Relaxed surfaces of W6Fe6C (Fd-3m)

Miller indices refer to the conventional cell with roughly a = 10.9 Å. A slab's termination, or an adsorbate's site, needn't be the most stable one. Unless it was free, the lattice is the bulk crystal's, which may come from another functional.

A (100) slab with Fe6 beyond the crystal's formula (8 C, 54 Fe and 48 W atoms, net moment 137.5 μB), relaxed in r2SCAN:
110
Lattice="7.7911 0 0 0 15.5823 0 0 0 26.7172" pbc="T T F"
Fe 3.709 7.792 7.375
Fe 1.826 6.308 7.844
Fe 1.826 9.277 7.846
Fe 1.977 1.572 7.91
Fe 1.975 14.011 7.912
Fe 0.641 3.908 8.216
Fe 3.228 3.953 8.189
Fe 3.229 11.63 8.194
Fe 0.643 11.676 8.22
W 5.837 3.891 8.853
W 5.838 11.692 8.856
C 5.846 0.001 9.118
C 5.858 7.791 9.097
W 4.358 1.483 9.308
W 7.336 1.483 9.314
W 4.355 6.3 9.293
W 7.319 6.306 9.308
W 4.356 9.282 9.296
W 7.32 9.277 9.309
W 4.359 14.1 9.311
W 7.337 14.1 9.314
W 1.943 0.001 9.895
W 1.954 7.791 9.899
Fe 1.949 2.643 10.003
Fe 1.95 5.161 9.997
Fe 1.951 10.421 10.001
Fe 1.951 12.941 10.007
Fe 0.017 3.896 10.576
Fe 3.881 3.895 10.572
Fe 0.02 11.687 10.577
Fe 3.88 11.688 10.573
Fe 5.844 2.62 11.125
Fe 5.846 5.159 11.129
Fe 5.846 10.425 11.13
Fe 5.845 12.961 11.127
W 5.846 0 11.44
W 5.851 7.792 11.423
C 1.948 0.001 12.015
W 0.443 1.534 11.973
W 3.456 1.533 11.97
W 0.441 6.258 11.967
W 3.453 6.253 11.982
C 1.949 7.79 12.015
W 0.441 9.321 11.967
W 3.453 9.328 11.984
W 0.443 14.052 11.973
W 3.455 14.052 11.972
W 1.948 3.893 12.553
W 1.947 11.689 12.56
Fe 4.564 3.891 12.878
Fe 7.128 3.892 12.88
Fe 4.563 11.692 12.879
Fe 7.125 11.69 12.883
Fe 5.843 1.948 13.359
Fe 5.845 5.842 13.357
Fe 5.843 9.739 13.359
Fe 5.842 13.636 13.36
Fe 4.559 0.003 13.837
Fe 7.123 0.005 13.839
Fe 4.562 7.787 13.834
Fe 7.124 7.786 13.838
W 1.948 0.002 14.164
W 1.948 7.789 14.157
W 0.439 2.363 14.747
W 3.453 2.362 14.744
C 1.947 3.894 14.702
W 0.44 5.426 14.745
W 3.453 5.426 14.744
W 0.443 10.15 14.733
C 1.947 11.688 14.702
W 0.443 13.225 14.735
W 3.455 10.156 14.75
W 3.455 13.22 14.75
W 5.841 3.896 15.277
W 5.836 11.686 15.295
Fe 5.843 1.276 15.592
Fe 5.842 6.517 15.59
Fe 5.84 9.053 15.587
Fe 5.841 14.319 15.589
Fe 0.015 0.001 16.146
Fe 3.879 0 16.142
Fe 0.016 7.79 16.144
Fe 3.875 7.791 16.14
Fe 1.946 1.253 16.714
Fe 1.945 6.537 16.71
Fe 1.945 9.057 16.716
Fe 1.946 14.317 16.721
W 1.952 3.894 16.822
W 1.942 11.687 16.819
W 4.351 2.413 17.403
W 7.329 2.412 17.409
W 4.35 5.377 17.403
W 7.328 5.378 17.406
W 4.367 10.201 17.408
W 7.331 10.196 17.421
W 4.367 13.172 17.409
W 7.331 13.177 17.424
C 5.841 3.895 17.599
C 5.828 11.686 17.621
W 5.85 0.005 17.864
W 5.849 7.786 17.861
Fe 0.667 7.848 18.523
Fe 3.253 7.802 18.497
Fe 0.668 15.525 18.528
Fe 3.254 15.57 18.501
Fe 1.918 2.324 18.807
Fe 1.92 5.467 18.805
Fe 2.07 10.201 18.871
Fe 2.07 13.17 18.874
Fe 0.187 11.686 19.342

A (100) slab with Fe6 beyond the crystal's formula (8 C, 54 Fe and 48 W atoms, net moment 137.6 μB), relaxed in r2SCAN:
110
Lattice="7.7911 0 0 0 15.5823 0 0 0 26.7172" pbc="T T F"
Fe 0 11.895 7.373
Fe 1.521 13.745 7.849
Fe 6.271 13.745 7.849
Fe 1.556 5.841 7.914
Fe 6.236 5.841 7.914
Fe 3.896 4.544 8.216
Fe 3.896 7.139 8.224
Fe 3.896 12.379 8.176
Fe 3.896 14.954 8.207
W 3.896 1.964 8.85
W 3.896 9.734 8.859
C 0 1.961 9.117
C 0 9.708 9.101
W 1.486 0.479 9.307
W 6.305 0.479 9.307
W 1.481 3.444 9.317
W 6.31 3.444 9.317
W 1.483 8.241 9.318
W 6.308 8.241 9.318
W 1.49 11.214 9.283
W 6.301 11.214 9.283
W 0 5.844 9.912
W 0 13.633 9.877
Fe 2.638 5.842 10.02
Fe 5.153 5.842 10.02
Fe 2.635 13.631 9.988
Fe 5.157 13.631 9.988
Fe 3.896 3.912 10.582
Fe 3.896 7.772 10.581
Fe 3.896 11.701 10.566
Fe 3.896 15.566 10.573
Fe 2.625 1.95 11.126
Fe 5.167 1.95 11.126
Fe 2.628 9.735 11.13
Fe 5.163 9.735 11.13
W 0 1.951 11.445
W 0 9.727 11.42
W 1.533 4.336 11.981
W 6.258 4.336 11.981
C 0 5.844 12.028
W 1.533 7.353 11.982
W 6.259 7.353 11.982
W 1.534 12.13 11.972
W 6.257 12.13 11.972
C 0 13.632 11.999
W 1.531 15.138 11.958
W 6.261 15.138 11.958
W 3.896 13.633 12.546
W 3.896 5.845 12.569
Fe 3.896 0.667 12.874
Fe 3.896 3.231 12.883
Fe 3.896 8.454 12.889
Fe 3.896 11.016 12.875
Fe 1.948 1.948 13.359
Fe 5.843 1.948 13.359
Fe 1.948 9.739 13.359
Fe 5.843 9.739 13.359
Fe 0 0.664 13.834
Fe 0 3.229 13.843
Fe 0 8.462 13.842
Fe 0 11.024 13.828
W 0 13.632 14.148
W 0 5.845 14.171
C 3.896 5.845 14.718
W 2.361 7.348 14.746
W 5.43 7.348 14.746
W 2.363 12.125 14.736
W 5.428 12.125 14.736
C 3.896 13.634 14.689
W 2.362 15.142 14.736
W 5.429 15.142 14.736
W 2.365 4.34 14.759
W 5.426 4.34 14.759
W 3.896 1.944 15.273
W 3.896 9.751 15.297
Fe 1.271 1.946 15.591
Fe 6.52 1.946 15.591
Fe 1.267 9.743 15.588
Fe 6.524 9.743 15.588
Fe 0 3.912 16.145
Fe 0 11.706 16.136
Fe 0 15.566 16.135
Fe 0 7.777 16.151
Fe 1.261 5.847 16.729
Fe 6.53 5.847 16.729
Fe 1.257 13.636 16.697
Fe 6.534 13.636 16.697
W 3.896 5.844 16.84
W 3.896 13.634 16.805
W 2.415 0.452 17.4
W 5.376 0.452 17.4
W 2.41 3.417 17.41
W 5.381 3.417 17.41
W 2.405 8.263 17.434
W 5.386 8.263 17.434
W 2.412 11.237 17.399
W 5.379 11.237 17.399
C 3.896 1.934 17.6
C 3.896 9.769 17.616
W 0 1.932 17.868
W 0 9.744 17.858
Fe 0 4.523 18.511
Fe 0 7.098 18.541
Fe 0 12.339 18.494
Fe 0 14.934 18.501
Fe 2.34 13.637 18.803
Fe 5.451 13.637 18.803
Fe 2.375 5.733 18.868
Fe 5.416 5.733 18.868
Fe 3.896 7.583 19.344

A (100) slab with Fe8 beyond the crystal's formula (8 C, 56 Fe and 48 W atoms, net moment 143.1 μB), relaxed in r2SCAN:
112
Lattice="7.7911 0 0 0 15.5823 0 0 0 26.7172" pbc="T T F"
Fe 0 12.278 7.414
Fe 0 14.991 7.414
Fe 1.917 13.635 7.754
Fe 5.874 13.635 7.754
Fe 1.558 5.843 7.921
Fe 6.233 5.843 7.921
Fe 3.896 4.562 8.212
Fe 3.896 7.125 8.212
Fe 3.896 12.25 8.232
Fe 3.896 15.019 8.232
W 3.896 2.015 8.865
W 3.896 9.671 8.865
C 0 1.988 9.112
C 0 9.699 9.112
W 1.482 0.481 9.267
W 6.309 0.481 9.267
W 1.48 3.455 9.319
W 6.311 3.455 9.319
W 1.48 8.232 9.319
W 6.311 8.232 9.319
W 1.482 11.206 9.267
W 6.309 11.206 9.267
W 0 13.635 9.83
W 0 5.843 9.918
Fe 2.64 5.843 10.034
Fe 5.151 5.843 10.034
Fe 2.633 13.635 10.023
Fe 5.158 13.635 10.023
Fe 3.896 3.92 10.591
Fe 3.896 7.767 10.591
Fe 3.896 11.7 10.559
Fe 3.896 15.569 10.559
Fe 2.627 1.95 11.13
Fe 5.164 1.95 11.13
Fe 2.627 9.736 11.13
Fe 5.164 9.736 11.13
W 0 1.963 11.424
W 0 9.723 11.424
W 1.525 12.124 11.95
W 6.266 12.124 11.95
W 1.525 15.145 11.95
W 6.266 15.145 11.95
W 1.535 4.336 11.99
W 6.256 4.336 11.99
C 0 5.843 12.033
W 1.535 7.351 11.99
W 6.256 7.351 11.99
C 0 13.635 11.962
W 3.896 5.843 12.596
W 3.896 13.635 12.551
Fe 3.896 0.665 12.871
Fe 3.896 3.232 12.897
Fe 3.896 8.455 12.897
Fe 3.896 11.022 12.871
Fe 1.948 1.948 13.359
Fe 5.843 1.948 13.359
Fe 1.948 9.739 13.359
Fe 5.843 9.739 13.359
Fe 0 0.663 13.82
Fe 0 3.231 13.846
Fe 0 8.456 13.846
Fe 0 11.023 13.82
W 0 13.635 14.121
W 0 5.843 14.166
W 2.361 12.127 14.728
W 5.43 12.127 14.728
C 3.896 13.635 14.684
W 2.361 15.142 14.728
W 5.43 15.142 14.728
W 2.371 4.333 14.767
W 5.421 4.333 14.767
C 3.896 5.843 14.755
W 2.371 7.354 14.767
W 5.421 7.354 14.767
W 3.896 1.932 15.293
W 3.896 9.754 15.293
Fe 1.269 1.945 15.588
Fe 6.523 1.945 15.588
Fe 1.269 9.742 15.588
Fe 6.523 9.742 15.588
Fe 0 11.711 16.126
Fe 0 15.558 16.126
Fe 0 3.908 16.158
Fe 0 7.778 16.158
Fe 1.262 5.843 16.695
Fe 6.529 5.843 16.695
Fe 1.255 13.635 16.683
Fe 6.536 13.635 16.683
W 3.896 13.635 16.799
W 3.896 5.843 16.887
W 2.416 0.441 17.399
W 5.375 0.441 17.399
W 2.413 3.414 17.45
W 5.378 3.414 17.45
W 2.413 8.272 17.45
W 5.378 8.272 17.45
W 2.416 11.246 17.399
W 5.375 11.246 17.399
C 3.896 1.907 17.605
C 3.896 9.779 17.605
W 0 1.88 17.852
W 0 9.807 17.852
Fe 0 4.459 18.486
Fe 0 7.228 18.486
Fe 0 12.353 18.506
Fe 0 14.916 18.506
Fe 2.337 13.635 18.796
Fe 5.454 13.635 18.796
Fe 1.979 5.843 18.963
Fe 5.812 5.843 18.963
Fe 3.896 4.487 19.303
Fe 3.896 7.2 19.303

A (100) slab with CW6 beyond the crystal's formula (8 C, 42 Fe and 48 W atoms, net moment 104.1 μB), relaxed in r2SCAN:
98
Lattice="7.7911 0 0 0 15.5823 0 0 0 24.7995" pbc="T T F"
Fe 0 0.539 7.313
Fe 0 3.293 7.287
Fe 0 8.294 7.282
W 0 5.806 7.948
W 0 13.638 7.972
C 3.896 5.825 8.164
C 3.896 13.665 8.167
W 2.427 4.337 8.445
W 5.364 4.337 8.445
W 2.429 7.319 8.435
W 5.362 7.319 8.435
W 2.468 12.147 8.493
W 5.323 12.147 8.493
W 2.417 15.119 8.456
W 5.374 15.119 8.456
Fe 1.294 9.733 8.846
Fe 6.497 9.733 8.846
Fe 1.32 1.938 8.924
Fe 6.471 1.938 8.924
W 3.896 9.708 8.944
W 3.896 1.929 8.985
Fe 0 11.607 9.444
Fe 0 3.822 9.64
Fe 0 7.844 9.607
Fe 0 0.066 9.66
Fe 1.257 5.832 10.186
Fe 6.534 5.832 10.186
Fe 1.241 13.631 10.188
Fe 6.55 13.631 10.188
W 3.896 5.832 10.49
W 3.896 13.639 10.502
W 2.35 0.442 11.039
W 5.442 0.442 11.039
W 2.349 3.441 11.029
W 5.442 3.441 11.029
W 2.349 8.221 10.995
W 5.443 8.221 10.995
C 3.896 9.725 11.012
W 2.339 11.229 10.979
W 5.452 11.229 10.979
C 3.896 1.94 11.064
W 0 1.951 11.639
W 0 9.748 11.565
Fe 0 4.564 11.929
Fe 0 7.132 11.905
Fe 0 12.348 11.876
Fe 0 14.921 11.945
Fe 1.948 5.843 12.4
Fe 5.843 5.843 12.4
Fe 1.948 13.635 12.4
Fe 5.843 13.635 12.4
Fe 3.896 4.555 12.894
Fe 3.896 7.123 12.87
Fe 3.896 12.348 12.855
Fe 3.896 14.921 12.923
W 3.896 1.938 13.235
W 3.896 9.736 13.161
C 0 9.747 13.735
W 1.556 0.458 13.82
W 6.235 0.458 13.82
C 0 1.962 13.787
W 1.547 3.466 13.804
W 6.244 3.466 13.804
W 1.546 8.245 13.771
W 6.245 8.245 13.771
W 1.546 11.244 13.761
W 6.245 11.244 13.761
W 0 5.855 14.31
W 0 13.63 14.298
Fe 2.639 5.855 14.613
Fe 5.153 5.855 14.613
Fe 2.655 13.638 14.612
Fe 5.136 13.638 14.612
Fe 3.896 11.62 15.139
Fe 3.896 3.842 15.193
Fe 3.896 7.865 15.16
Fe 3.896 0.08 15.356
W 0 9.758 15.814
W 0 1.979 15.856
Fe 2.576 9.748 15.875
Fe 5.216 9.748 15.875
Fe 2.601 1.954 15.954
Fe 5.19 1.954 15.954
W 1.479 12.15 16.343
W 6.312 12.15 16.343
W 1.428 15.122 16.306
W 6.363 15.122 16.306
W 1.466 4.368 16.364
W 6.325 4.368 16.364
W 1.468 7.35 16.355
W 6.323 7.35 16.355
C 0 5.861 16.636
C 0 13.604 16.632
W 3.896 13.631 16.828
W 3.896 5.881 16.851
Fe 3.896 3.393 17.518
Fe 3.896 8.393 17.513
Fe 3.896 11.148 17.487

A (100) slab with Fe4 beyond the crystal's formula (4 C, 28 Fe and 24 W atoms, net moment 71.6 μB), relaxed in r2SCAN:
56
Lattice="7.7911 0 0 0 7.7911 0 0 0 26.7172" pbc="T T F"
Fe 3.708 0 7.374
Fe 1.847 1.51 7.854
Fe 1.847 6.281 7.854
Fe 0.638 3.896 8.217
Fe 3.204 3.896 8.181
W 5.835 3.896 8.859
C 5.858 0 9.098
W 4.357 1.492 9.289
W 7.323 1.486 9.312
W 4.357 6.299 9.289
W 7.323 6.305 9.312
W 1.949 0 9.889
Fe 1.951 2.635 9.996
Fe 1.951 5.157 9.996
Fe 0.022 3.896 10.577
Fe 3.877 3.896 10.573
Fe 5.845 2.629 11.132
Fe 5.845 5.162 11.132
W 5.85 0 11.422
C 1.949 0 12.009
W 0.442 1.531 11.965
W 3.452 1.536 11.979
W 0.442 6.26 11.965
W 3.452 6.255 11.979
W 1.946 3.896 12.563
Fe 4.563 3.896 12.882
Fe 7.128 3.896 12.887
Fe 5.843 1.948 13.359
Fe 5.843 5.843 13.359
Fe 4.559 0 13.83
Fe 7.124 0 13.835
W 1.949 0 14.155
W 0.443 2.359 14.738
C 1.947 3.896 14.708
W 0.443 5.432 14.738
W 3.454 2.364 14.752
W 3.454 5.427 14.752
W 5.836 3.896 15.296
Fe 5.842 1.266 15.585
Fe 5.842 6.525 15.585
Fe 0.019 0 16.145
Fe 3.873 0 16.14
Fe 1.944 1.261 16.722
Fe 1.944 6.53 16.722
W 1.947 3.896 16.828
W 4.364 2.409 17.405
W 7.329 2.403 17.428
W 4.364 5.382 17.405
W 7.329 5.388 17.428
C 5.829 3.896 17.619
W 5.852 0 17.859
Fe 0.692 0 18.536
Fe 3.257 0 18.5
Fe 2.049 2.386 18.864
Fe 2.049 5.406 18.864
Fe 0.188 3.896 19.343

A (100) slab with Fe10 beyond the crystal's formula (8 C, 58 Fe and 48 W atoms, net moment 148.1 μB), relaxed in r2SCAN:
114
Lattice="7.7911 0 0 0 15.5823 0 0 0 26.7172" pbc="T T F"
Fe 0 7.591 7.375
Fe 0 12.287 7.42
Fe 0 14.995 7.413
Fe 1.916 13.639 7.762
Fe 5.876 13.639 7.762
Fe 1.513 5.742 7.857
Fe 6.278 5.742 7.857
Fe 3.896 4.548 8.214
Fe 3.896 7.079 8.185
Fe 3.896 12.269 8.244
Fe 3.896 15.015 8.238
W 3.896 1.998 8.867
W 3.896 9.684 8.88
C 0 1.972 9.108
C 0 9.728 9.092
W 1.483 0.469 9.273
W 6.309 0.469 9.273
W 1.481 3.436 9.313
W 6.31 3.436 9.313
W 1.494 8.246 9.289
W 6.297 8.246 9.289
W 1.486 11.216 9.272
W 6.305 11.216 9.272
W 0 13.633 9.841
W 0 5.845 9.895
Fe 2.635 5.847 10.01
Fe 5.156 5.847 10.01
Fe 2.633 13.637 10.037
Fe 5.158 13.637 10.037
Fe 3.896 3.923 10.589
Fe 3.896 7.764 10.587
Fe 3.896 11.707 10.57
Fe 3.896 15.567 10.568
Fe 2.627 1.949 11.133
Fe 5.164 1.949 11.133
Fe 2.631 9.739 11.134
Fe 5.161 9.739 11.134
W 0 1.96 11.425
W 0 9.733 11.402
W 1.533 4.34 11.972
W 6.258 4.34 11.972
C 0 5.846 12.012
W 1.536 7.349 11.987
W 6.255 7.349 11.987
W 1.524 12.122 11.958
W 6.267 12.122 11.958
C 0 13.634 11.972
W 1.526 15.145 11.958
W 6.265 15.145 11.958
W 3.896 5.845 12.588
W 3.896 13.633 12.569
Fe 3.896 0.663 12.879
Fe 3.896 3.233 12.894
Fe 3.896 8.459 12.898
Fe 3.896 11.023 12.886
Fe 1.948 1.948 13.359
Fe 5.843 1.948 13.359
Fe 1.948 9.739 13.359
Fe 5.843 9.739 13.359
Fe 0 0.663 13.823
Fe 0 3.233 13.838
Fe 0 8.455 13.831
Fe 0 11.019 13.82
W 0 5.845 14.148
W 0 13.633 14.129
C 3.896 5.844 14.746
W 2.36 12.129 14.73
W 5.432 12.129 14.73
C 3.896 13.632 14.705
W 2.362 15.138 14.745
W 5.429 15.138 14.745
W 2.37 4.333 14.759
W 5.422 4.333 14.759
W 2.372 7.356 14.76
W 5.42 7.356 14.76
W 3.896 1.936 15.292
W 3.896 9.745 15.316
Fe 1.269 1.947 15.584
Fe 6.522 1.947 15.584
Fe 1.265 9.739 15.583
Fe 6.526 9.739 15.583
Fe 0 3.911 16.149
Fe 0 7.77 16.147
Fe 0 11.714 16.13
Fe 0 15.555 16.128
Fe 1.263 5.841 16.68
Fe 6.529 5.841 16.68
Fe 1.26 13.631 16.707
Fe 6.531 13.631 16.707
W 3.896 13.633 16.822
W 3.896 5.845 16.876
W 2.414 0.459 17.404
W 5.377 0.459 17.404
W 2.413 3.427 17.444
W 5.378 3.427 17.444
W 2.409 8.262 17.445
W 5.382 8.262 17.445
W 2.401 11.231 17.428
W 5.39 11.231 17.428
C 3.896 1.924 17.609
C 3.896 9.75 17.625
W 0 9.794 17.838
W 0 1.898 17.85
Fe 0 4.462 18.479
Fe 0 7.209 18.473
Fe 0 12.399 18.532
Fe 0 14.93 18.504
Fe 2.383 13.736 18.86
Fe 5.409 13.736 18.86
Fe 1.98 5.839 18.955
Fe 5.811 5.839 18.955
Fe 3.896 4.483 19.304
Fe 3.896 7.191 19.297
Fe 3.896 11.887 19.342

A (100) slab with C2Fe4W12 beyond the crystal's formula (10 C, 52 Fe and 60 W atoms, net moment 126.9 μB), relaxed in r2SCAN:
122
Lattice="11.0183 0 0 0 11.0183 0 0 0 27.5541" pbc="T T F"
Fe 5.887 8.641 7.294
Fe 7.886 10.641 7.294
W 9.647 1.383 7.987
W 4.126 6.88 7.987
C 6.886 4.132 8.153
C 1.377 9.641 8.153
W 6.895 2.038 8.449
W 6.878 6.226 8.449
W 3.471 9.632 8.449
W 10.302 9.65 8.449
W 1.428 0.681 8.503
W 4.828 4.081 8.503
W 8.945 4.182 8.503
W 1.327 7.583 8.503
Fe 2.286 3.223 8.797
Fe 0.468 5.041 8.797
Fe 7.816 8.712 8.907
Fe 5.957 10.57 8.907
W 4.138 1.371 8.963
W 9.635 6.892 8.963
Fe 0.059 2.814 9.477
Fe 2.695 5.45 9.477
Fe 5.554 8.308 9.642
Fe 8.219 10.974 9.642
Fe 10.527 0.499 10.213
Fe 8.763 2.263 10.213
Fe 5.01 6.001 10.213
Fe 3.246 7.765 10.213
W 6.886 4.132 10.488
W 1.377 9.641 10.488
W 6.287 1.337 11.027
W 1.974 1.421 11.005
C 4.13 1.379 11.03
W 4.089 3.535 11.005
W 9.684 4.729 11.005
W 0.78 6.843 11.005
W 7.486 6.927 11.027
C 9.642 6.885 11.03
W 9.601 9.042 11.027
W 4.172 10.24 11.027
W 1.377 4.132 11.567
W 6.886 9.641 11.615
Fe 8.749 0.485 11.938
Fe 10.549 2.286 11.909
Fe 3.223 5.978 11.909
Fe 5.024 7.779 11.938
Fe 0.014 -0.001 12.445
Fe 8.263 2.769 12.445
Fe 5.51 5.495 12.445
Fe 2.74 8.265 12.445
Fe 5.987 3.228 12.859
Fe 7.786 5.036 12.859
Fe 0.473 8.742 12.859
Fe 2.281 10.54 12.859
W 4.127 1.382 13.175
W 9.646 6.881 13.175
W 6.886 0.771 13.777
W 1.377 1.994 13.777
C 1.377 4.132 13.777
W 3.515 4.132 13.777
W 10.258 4.132 13.777
W 1.377 6.27 13.777
W 6.886 7.493 13.777
W 4.738 9.641 13.777
C 6.886 9.641 13.777
W 9.035 9.641 13.777
W 9.646 1.382 14.379
W 4.127 6.881 14.379
Fe 7.786 3.228 14.695
Fe 5.987 5.036 14.695
Fe 2.281 8.742 14.695
Fe 0.473 10.54 14.695
Fe 2.74 -0.001 15.109
Fe 5.51 2.769 15.109
Fe 8.263 5.495 15.109
Fe 0.014 8.265 15.109
Fe 5.024 0.485 15.616
Fe 3.223 2.286 15.645
Fe 10.549 5.978 15.645
Fe 8.749 7.779 15.616
W 6.886 9.641 15.939
W 1.377 4.132 15.988
W 7.486 1.337 16.527
W 0.78 1.421 16.549
C 9.642 1.379 16.524
W 9.684 3.535 16.549
W 4.089 4.729 16.549
W 1.974 6.843 16.549
C 4.13 6.885 16.524
W 6.287 6.927 16.527
W 4.172 9.042 16.527
W 9.601 10.24 16.527
W 6.886 4.132 17.066
W 1.377 9.641 17.066
Fe 3.246 0.499 17.341
Fe 5.01 2.263 17.341
Fe 8.763 6.001 17.341
Fe 10.527 7.765 17.341
Fe 8.219 8.308 17.912
Fe 5.554 10.974 17.912
Fe 2.695 2.814 18.077
Fe 0.059 5.45 18.077
W 9.635 1.371 18.591
W 4.138 6.892 18.591
Fe 5.957 8.712 18.647
Fe 7.816 10.57 18.647
Fe 0.468 3.223 18.757
Fe 2.286 5.041 18.757
W 1.327 0.681 19.051
W 6.878 2.038 19.105
W 8.945 4.081 19.051
W 4.828 4.182 19.051
W 6.895 6.226 19.105
W 1.428 7.583 19.051
W 3.471 9.65 19.105
W 10.302 9.632 19.105
C 6.886 4.132 19.401
C 1.377 9.641 19.401
W 4.126 1.383 19.567
W 9.647 6.88 19.567
Fe 7.886 8.641 20.26
Fe 5.887 10.641 20.26

A (100) slab with Fe6 beyond the crystal's formula (4 C, 30 Fe and 24 W atoms, net moment 76.5 μB), relaxed in r2SCAN:
58
Lattice="7.7911 0 0 0 7.7911 0 0 0 26.7172" pbc="T T F"
Fe 5.843 1.359 7.413
Fe 5.843 6.432 7.413
Fe 3.939 0 7.768
Fe 7.748 0 7.768
Fe 1.948 1.348 8.249
Fe 1.948 6.444 8.249
W 1.948 3.896 8.895
C 5.843 3.896 9.101
W 4.357 2.408 9.273
W 7.33 2.408 9.273
W 4.357 5.383 9.273
W 7.33 5.383 9.273
W 5.843 0 9.849
Fe 0.686 0 10.049
Fe 3.21 0 10.049
Fe 1.948 1.923 10.584
Fe 1.948 5.868 10.584
Fe 0.68 3.896 11.135
Fe 3.216 3.896 11.135
W 5.843 3.896 11.406
C 5.843 0 11.974
W 4.317 1.512 11.964
W 7.37 1.512 11.964
W 4.317 6.279 11.964
W 7.37 6.279 11.964
W 1.948 0 12.595
Fe 1.948 2.611 12.894
Fe 1.948 5.18 12.894
Fe 0 3.896 13.359
Fe 3.896 3.896 13.359
Fe 5.843 2.611 13.823
Fe 5.843 5.18 13.823
W 5.843 0 14.122
C 1.948 0 14.743
W 0.421 1.512 14.753
W 3.474 1.512 14.753
W 0.421 6.279 14.753
W 3.474 6.279 14.753
W 1.948 3.896 15.311
Fe 4.575 3.896 15.582
Fe 7.111 3.896 15.582
Fe 5.843 1.923 16.133
Fe 5.843 5.868 16.133
Fe 4.581 0 16.668
Fe 7.106 0 16.668
W 1.948 0 16.868
W 0.461 2.408 17.444
W 3.434 2.408 17.444
W 0.461 5.383 17.444
W 3.434 5.383 17.444
C 1.948 3.896 17.616
W 5.843 3.896 17.822
Fe 5.843 1.348 18.468
Fe 5.843 6.444 18.468
Fe 0.043 0 18.949
Fe 3.852 0 18.949
Fe 1.948 1.359 19.304
Fe 1.948 6.432 19.304

A (100) slab with F added as an adsorbate (8 C, 1 F, 48 Fe and 48 W atoms, net moment 120.7 μB), relaxed in r2SCAN with the first 54 atoms held:
105
Lattice="7.7911 0 0 0 15.5823 0 0 0 25.7583" pbc="T T F"
Fe 2.346 1.948 6.181
Fe 5.446 1.948 6.181
Fe 0 0.641 6.478
Fe 0 3.254 6.478
Fe 0 8.354 6.508
Fe 0 11.124 6.508
W 0 5.825 7.151
W 0 13.653 7.151
C 3.896 5.827 7.388
C 3.896 13.651 7.388
W 2.419 4.341 7.594
W 5.373 4.341 7.594
W 2.419 15.137 7.594
W 5.373 15.137 7.594
W 2.425 7.319 7.654
W 5.366 7.319 7.654
W 2.425 12.159 7.654
W 5.366 12.159 7.654
Fe 1.324 9.739 8.124
Fe 6.467 9.739 8.124
W 3.896 1.948 8.18
W 3.896 9.739 8.185
Fe 1.255 1.948 8.276
Fe 6.536 1.948 8.276
Fe 0 7.844 8.844
Fe 0 11.634 8.844
Fe 0 0.024 8.853
Fe 0 3.872 8.853
Fe 1.264 5.841 9.404
Fe 6.527 5.841 9.404
Fe 1.264 13.637 9.404
Fe 6.527 13.637 9.404
W 3.896 5.85 9.713
W 3.896 13.628 9.713
W 2.362 0.439 10.247
W 5.429 0.439 10.247
W 2.362 3.456 10.247
W 5.429 3.456 10.247
W 2.349 8.236 10.234
W 5.442 8.236 10.234
W 2.349 11.242 10.234
W 5.442 11.242 10.234
C 3.896 1.948 10.295
C 3.896 9.739 10.26
W 0 1.948 10.822
W 0 9.739 10.841
Fe 0 7.136 11.141
Fe 0 12.342 11.141
Fe 0 4.57 11.153
Fe 0 14.908 11.153
Fe 1.948 5.855 11.629
Fe 5.843 5.855 11.629
Fe 1.948 13.623 11.629
Fe 5.843 13.623 11.629
Fe 3.896 4.574 12.105
Fe 3.896 7.144 12.135
Fe 3.896 12.334 12.135
Fe 3.896 14.904 12.105
W 3.896 1.948 12.437
W 3.895 9.739 12.413
W 1.534 0.441 13.011
W 6.257 0.441 13.011
C 0 1.948 12.964
W 1.534 3.455 13.011
W 6.257 3.455 13.011
W 1.547 8.233 13.02
W 6.244 8.233 13.02
C 0 9.739 12.988
W 1.547 11.245 13.02
W 6.244 11.245 13.02
W 0 5.85 13.542
W 0 13.629 13.542
Fe 2.631 5.84 13.859
Fe 5.16 5.84 13.859
Fe 2.631 13.638 13.859
Fe 5.16 13.638 13.859
Fe 3.896 0.024 14.405
Fe 3.896 3.872 14.405
Fe 3.895 7.836 14.445
Fe 3.896 11.642 14.445
Fe 2.64 1.948 14.98
Fe 5.151 1.948 14.98
W 0 1.948 15.08
W 0 9.739 15.059
Fe 2.583 9.739 15.098
Fe 5.208 9.739 15.098
W 1.463 7.33 15.586
W 6.328 7.33 15.586
W 1.463 12.148 15.586
W 6.328 12.148 15.585
W 1.479 4.345 15.663
W 6.312 4.345 15.663
W 1.479 15.133 15.663
W 6.312 15.133 15.663
C 0 5.83 15.864
C 0 13.649 15.864
W 3.895 5.814 16.109
W 3.896 13.665 16.109
Fe 3.896 0.643 16.779
Fe 3.896 3.253 16.779
Fe 3.895 8.396 16.789
Fe 3.896 11.082 16.789
Fe 1.552 1.948 17.075
Fe 6.239 1.948 17.075
F 3.896 9.74 18.195
